Relaxed structures from a DFT study of these cases:
- the reaction N-H* + SiMe3(NMe2) → N-SiMe3* + HNMe2 (SiMe3(NMe2) = (dimethylamino)trimethylsilane) on AlN(0001), with NH2 on three in four of the top Al atoms and NH3 on the rest
- (dimethylamino)trimethylsilane adsorbed on AlN(0001), with NH2 on three in four of the top Al atoms and NH3 on the rest

They can include metastable forms and reference structures, such as a clean host or a free molecule. Learned potentials proposed many of the starting structures, and made any amorphous part.

A slab (Al48H36N60), relaxed in r2SCAN+rVV10 with the first 57 atoms held:
144
Lattice="10.7517 0 0 -5.3759 9.3113 0 0 0 32.5" pbc="T T F"
H 1.787 0.009 6
H -0.886 1.552 6
H 1.786 3.095 6
H 7.163 3.113 6
H 4.49 4.656 6
H 1.787 6.216 6
H 7.163 6.199 6
H -0.885 7.759 6
H 1.787 9.303 6
N 7.169 0.002 7.022
N 4.48 1.552 7.023
N 9.854 1.552 7.022
N 1.793 3.106 7.022
N 7.169 3.103 7.022
N -0.896 4.656 7.023
N 4.478 4.656 7.022
N -3.583 6.209 7.023
N 1.793 6.206 7.022
N -0.897 7.76 7.023
N 4.48 7.759 7.023
N -3.583 9.31 7.023
Al 3.621 0.063 7.587
Al 0.896 1.552 7.617
Al 6.199 1.552 7.587
Al 3.62 3.04 7.587
Al -1.755 3.167 7.587
Al 0.823 4.656 7.587
Al 6.272 4.656 7.617
Al -1.755 6.144 7.587
Al 3.62 6.271 7.587
Al 0.896 7.76 7.617
Al 6.199 7.759 7.587
Al 3.621 9.248 7.587
N 3.584 0 9.482
N 8.96 0 9.482
N 0.896 1.552 9.482
N 6.272 1.552 9.482
N -1.792 3.104 9.482
N 3.584 3.104 9.482
N 0.896 4.656 9.482
N 6.272 4.656 9.482
N -1.792 6.208 9.482
N 3.584 6.208 9.482
N -4.48 7.759 9.482
N 0.896 7.759 9.482
Al 1.792 0 10.07
Al 7.168 0 10.07
Al -0.896 1.552 10.07
Al 4.48 1.552 10.07
Al 1.792 3.104 10.07
Al 7.168 3.104 10.07
Al -0.896 4.656 10.07
Al 4.48 4.656 10.07
Al -3.584 6.208 10.07
Al 1.792 6.208 10.07
Al -0.896 7.759 10.07
Al 4.48 7.759 10.07
N -0.889 1.55 11.945
N 7.167 3.111 11.945
N 1.787 9.307 11.945
N 1.794 0.005 11.951
N 4.478 1.551 11.958
N 1.788 3.102 11.952
N -0.895 4.658 11.958
N 4.483 4.653 11.951
N 1.793 6.212 11.952
N 7.163 6.207 11.952
N -0.893 7.755 11.951
N 4.481 7.758 11.958
Al 8.954 0.004 12.553
Al 0.898 1.551 12.582
Al 6.278 1.555 12.553
Al 3.577 3.107 12.567
Al 8.959 3.097 12.553
Al 0.902 4.66 12.567
Al 6.271 4.658 12.582
Al -1.8 6.21 12.567
Al 3.584 6.201 12.567
Al -4.473 7.765 12.567
Al 0.895 7.758 12.582
Al -1.79 9.303 12.567
N 8.947 0.004 14.427
N 6.282 1.561 14.427
N 8.963 3.09 14.428
N 0.898 1.551 14.461
N 3.572 3.101 14.451
N 0.899 4.667 14.451
N 6.272 4.658 14.461
N -1.811 6.203 14.453
N 3.592 6.199 14.45
N -4.474 7.779 14.453
N 0.894 7.758 14.461
N -1.778 9.297 14.452
Al 4.49 1.551 14.969
Al -0.902 4.648 14.97
Al 4.476 7.768 14.97
Al 1.81 0.017 15.084
Al 7.159 0.006 15.063
Al 9.855 1.541 15.063
Al 1.779 3.109 15.089
Al 7.177 3.109 15.062
Al 4.482 4.642 15.088
Al 1.802 6.216 15.088
Al 7.144 6.215 15.085
Al -0.89 7.735 15.085
N 7.037 0.026 16.924
N 1.954 0.152 16.927
N 9.9 1.425 16.923
N 4.583 1.547 16.9
N 1.629 3.15 16.933
N 7.256 3.205 16.923
N 4.52 4.494 16.932
N -0.952 4.566 16.9
N 1.916 6.326 16.932
N 6.958 6.271 16.928
N -0.845 7.545 16.928
N 4.431 7.851 16.9
H 5.42 0.986 17.174
H -0.025 1.928 17.242
H 4.692 2.522 17.207
H 6.407 3.671 17.24
H -0.162 3.983 17.207
H -1.856 4.121 17.173
H 3.531 7.458 17.207
H 1.684 8.369 17.242
H 4.498 8.855 17.174
H 3.714 1.153 17.271
H -0.857 5.514 17.274
H 5.205 7.295 17.273
H 7.824 0.454 17.398
H 9.136 1.89 17.4
H 7.232 2.311 17.398
H 1.816 4.003 17.438
H 3.692 4.223 17.439
H 2.56 5.733 17.432
H -3.592 7.145 17.393
H -1.702 7.284 17.394
H -2.768 8.847 17.39
H 1.133 0.26 17.508
H 1.972 2.351 17.451
H 5.044 5.187 17.453
H 7.275 5.507 17.509
H 1.053 6.426 17.453
H -0.338 8.2 17.508

A slab (Al48C3H44N60Si), relaxed in r2SCAN+rVV10 with the first 57 atoms held:
156
Lattice="10.7517 0 0 -5.3759 9.3113 0 0 0 32.5" pbc="T T F"
H 1.787 0.009 6
H -0.886 1.552 6
H 1.786 3.095 6
H 7.163 3.113 6
H 4.49 4.656 6
H 1.787 6.216 6
H 7.163 6.199 6
H -0.885 7.759 6
H 1.787 9.303 6
N 7.169 0.002 7.022
N 4.48 1.552 7.023
N 9.854 1.552 7.022
N 1.793 3.106 7.022
N 7.169 3.103 7.022
N -0.896 4.656 7.023
N 4.478 4.656 7.022
N -3.583 6.209 7.023
N 1.793 6.206 7.022
N -0.897 7.76 7.023
N 4.48 7.759 7.023
N -3.583 9.31 7.023
Al 3.621 0.063 7.587
Al 0.896 1.552 7.617
Al 6.199 1.552 7.587
Al 3.62 3.041 7.587
Al -1.755 3.167 7.587
Al 0.823 4.656 7.587
Al 6.272 4.656 7.617
Al -1.755 6.144 7.587
Al 3.62 6.271 7.587
Al 0.896 7.76 7.617
Al 6.199 7.759 7.587
Al 3.621 9.248 7.587
N 3.584 0 9.482
N 8.96 0 9.482
N 0.896 1.552 9.482
N 6.272 1.552 9.482
N -1.792 3.104 9.482
N 3.584 3.104 9.482
N 0.896 4.656 9.482
N 6.272 4.656 9.482
N -1.792 6.207 9.482
N 3.584 6.207 9.482
N -4.48 7.759 9.482
N 0.896 7.759 9.482
Al 1.792 0 10.07
Al 7.168 0 10.07
Al -0.896 1.552 10.07
Al 4.48 1.552 10.07
Al 1.792 3.104 10.07
Al 7.168 3.104 10.07
Al -0.896 4.656 10.07
Al 4.48 4.656 10.07
Al -3.584 6.207 10.07
Al 1.792 6.207 10.07
Al -0.896 7.759 10.07
Al 4.48 7.759 10.07
N 1.785 3.102 11.945
N 7.17 3.111 11.947
N -0.889 7.756 11.94
N 1.787 0.001 11.952
N 9.857 1.544 11.957
N 4.481 1.554 11.951
N -0.896 4.654 11.955
N 4.482 4.657 11.956
N 1.799 6.211 11.951
N 7.159 6.211 11.953
N 4.479 7.757 11.958
N 1.795 9.31 11.955
Al -1.797 6.213 12.549
Al -1.791 9.304 12.546
Al 0.896 1.554 12.578
Al 6.279 1.559 12.557
Al 3.574 3.106 12.557
Al 8.96 3.096 12.565
Al 0.902 4.66 12.561
Al 6.273 4.656 12.578
Al 3.588 6.209 12.582
Al 0.897 7.757 12.571
Al 6.264 7.764 12.581
Al 3.586 9.303 12.583
N 6.279 1.571 14.436
N 3.564 3.097 14.433
N 0.898 4.671 14.44
N -1.8 6.215 14.423
N 0.894 7.756 14.44
N -1.784 9.301 14.416
N 0.898 1.556 14.452
N -1.782 3.094 14.451
N 6.279 4.656 14.454
N 3.596 6.204 14.479
N 6.255 7.771 14.477
N 3.584 9.289 14.479
Al 4.48 1.549 14.963
Al -0.896 4.665 14.968
Al 1.812 0.017 15.055
Al 7.148 0.004 15.052
Al -0.887 1.538 15.077
Al 1.773 3.11 15.084
Al 7.182 3.115 15.087
Al 4.488 4.625 15.062
Al -3.584 6.212 15.055
Al 1.795 6.217 15.079
Al 4.465 7.743 15.096
Al -0.893 7.756 15.055
N 7.002 0.058 16.884
N 1.963 0.163 16.903
N 9.942 1.389 16.92
N 4.445 1.535 16.89
N 1.596 3.218 16.921
N 7.305 3.235 16.933
N 4.573 4.445 16.893
N -0.903 4.763 16.9
N 1.89 6.191 16.917
N 7.107 6.272 16.921
N -0.836 7.669 16.918
H 5.677 7.311 17.099
N 4.738 7.826 17.136
H 4.948 8.855 17.081
H 5.233 0.978 17.236
H 3.544 1.079 17.158
H 4.508 2.514 17.212
H 1.811 4.162 17.247
H -1.793 4.375 17.231
H -0.831 5.765 17.173
H 0.005 8.178 17.198
H 1.169 0.681 17.263
H 7.212 0.936 17.336
H -0.113 4.215 17.262
H 3.672 4.509 17.346
H 7.112 5.312 17.267
H 2.785 6.439 17.308
H -2.815 6.686 17.332
H 9.111 1.162 17.444
H -0.259 2.092 17.403
H 7.976 2.668 17.431
H 5.175 5.11 17.358
H -1.579 8.176 17.382
H -3.429 8.604 17.416
H 2.086 8.625 17.387
H 2.039 2.547 17.534
H 6.449 3.311 17.468
H 1.158 6.583 17.491
Si 4.471 7.717 18.931
H 3.449 5.444 19.28
H 8.32 0.377 19.359
H 5.214 5.366 19.409
H 2.02 8.18 19.36
H 0.721 0.233 19.465
H -3.864 7.964 19.497
C 4.338 5.984 19.607
C 2.983 8.627 19.609
C -4.787 8.496 19.74
H 4.264 6.106 20.693
H 3.095 8.56 20.696
H 5.836 8.451 20.825

A slab (Al48C5H51N61Si), relaxed in r2SCAN+rVV10 with the first 57 atoms held:
166
Lattice="10.7517 0 0 -5.3759 9.3113 0 0 0 32.5" pbc="T T F"
H 1.787 0.009 6
H -0.886 1.552 6
H 1.786 3.095 6
H 7.163 3.113 6
H 4.49 4.656 6
H 1.787 6.216 6
H 7.163 6.199 6
H -0.885 7.759 6
H 1.787 9.303 6
N 7.169 0.002 7.022
N 4.48 1.552 7.023
N 9.854 1.552 7.022
N 1.793 3.106 7.022
N 7.169 3.103 7.022
N -0.896 4.656 7.023
N 4.478 4.656 7.022
N -3.583 6.209 7.023
N 1.793 6.206 7.022
N -0.897 7.76 7.023
N 4.48 7.759 7.023
N -3.583 9.31 7.023
Al 3.621 0.063 7.587
Al 0.896 1.552 7.617
Al 6.199 1.552 7.587
Al 3.62 3.041 7.587
Al -1.755 3.167 7.587
Al 0.823 4.656 7.587
Al 6.272 4.656 7.617
Al -1.755 6.144 7.587
Al 3.62 6.271 7.587
Al 0.896 7.76 7.617
Al 6.199 7.759 7.587
Al 3.621 9.248 7.587
N 3.584 0 9.482
N 8.96 0 9.482
N 0.896 1.552 9.482
N 6.272 1.552 9.482
N -1.792 3.104 9.482
N 3.584 3.104 9.482
N 0.896 4.656 9.482
N 6.272 4.656 9.482
N -1.792 6.207 9.482
N 3.584 6.207 9.482
N -4.48 7.759 9.482
N 0.896 7.759 9.482
Al 1.792 0 10.07
Al 7.168 0 10.07
Al -0.896 1.552 10.07
Al 4.48 1.552 10.07
Al 1.792 3.104 10.07
Al 7.168 3.104 10.07
Al -0.896 4.656 10.07
Al 4.48 4.656 10.07
Al -3.584 6.207 10.07
Al 1.792 6.207 10.07
Al -0.896 7.759 10.07
Al 4.48 7.759 10.07
N 1.792 0.007 11.946
N 7.161 6.204 11.946
N -0.889 7.756 11.946
N -0.892 1.549 11.952
N 4.481 1.553 11.959
N 1.786 3.103 11.951
N 7.169 3.109 11.952
N -0.895 4.655 11.959
N 4.484 4.651 11.951
N 1.794 6.213 11.951
N 4.479 7.759 11.959
N 1.787 9.31 11.951
Al 8.953 0.004 12.565
Al 0.896 1.553 12.584
Al 6.278 1.557 12.566
Al 3.574 3.107 12.566
Al 8.96 3.096 12.565
Al 0.903 4.662 12.567
Al 6.271 4.655 12.583
Al -1.8 6.211 12.553
Al 3.586 6.198 12.565
Al -4.472 7.763 12.555
Al 0.898 7.759 12.582
Al -1.792 9.304 12.553
N -1.783 3.094 14.45
N 3.562 3.098 14.45
N -1.81 6.209 14.429
N 3.6 6.192 14.45
N -4.468 7.773 14.431
N -1.785 9.296 14.429
N 3.57 9.309 14.45
N 0.896 1.552 14.463
N 6.277 1.566 14.452
N 0.902 4.677 14.451
N 6.272 4.655 14.463
N 0.899 7.76 14.46
Al 4.475 1.545 14.966
Al -0.9 4.664 14.964
Al 4.489 7.759 14.962
Al 1.81 0.005 15.07
Al 7.153 0.005 15.087
Al 9.858 1.537 15.084
Al 1.766 3.111 15.087
Al 7.18 3.115 15.089
Al 4.485 4.629 15.083
Al 1.812 6.226 15.085
Al 7.155 6.218 15.07
Al -0.897 7.743 15.059
N 6.995 0.06 16.935
N 1.886 0.172 16.917
N 9.889 1.379 16.931
N 4.426 1.488 16.895
N 1.567 3.182 16.929
N 7.302 3.23 16.936
N 4.528 4.425 16.924
N -0.932 4.743 16.892
N 6.984 6.212 16.92
N 1.966 6.371 16.927
N -0.806 7.603 16.907
N 4.57 7.756 16.889
H -0.836 5.75 17.147
H 5.393 7.171 17.148
H 1 0.566 17.227
H 5.196 0.894 17.22
H 3.503 1.075 17.156
H 4.535 2.446 17.244
H -1.832 4.371 17.215
H -0.039 8.192 17.228
H 4.697 8.726 17.201
H -0.157 4.176 17.252
H 7.119 5.261 17.256
H 3.691 7.372 17.252
H 7.17 0.93 17.416
H 9.047 1.103 17.415
H 7.959 2.642 17.426
H 1.787 4.051 17.394
H 3.669 4.197 17.403
H 2.601 5.751 17.408
H -0.366 2.084 17.461
H 1.876 2.404 17.497
H 6.442 3.319 17.462
H 5.06 5.083 17.478
H 1.132 6.504 17.485
H -3.191 6.799 17.507
H -1.604 7.859 17.472
H 1.987 8.593 17.467
H -3.302 8.714 17.546
H 0.174 0.274 19.204
H 5.699 6.318 19.236
H -1.018 6.463 19.368
H -0.732 8.793 19.376
H -2.551 5.718 19.832
H 3.33 0.561 19.85
N -2.524 7.824 19.897
C -1.861 6.533 20.062
C -1.571 8.915 20.07
C 0.498 0.282 20.246
C 5.627 6.532 20.305
H 1.141 1.153 20.386
H 4.581 6.745 20.541
Si -4.05 7.996 20.745
H 10.362 0.433 20.866
H 5.91 5.629 20.85
H -1.468 6.379 21.081
H -1.149 8.959 21.087
C -3.775 8.028 22.602
H -3.244 7.137 22.947
H -3.196 8.901 22.911
H 6.022 8.064 23.134
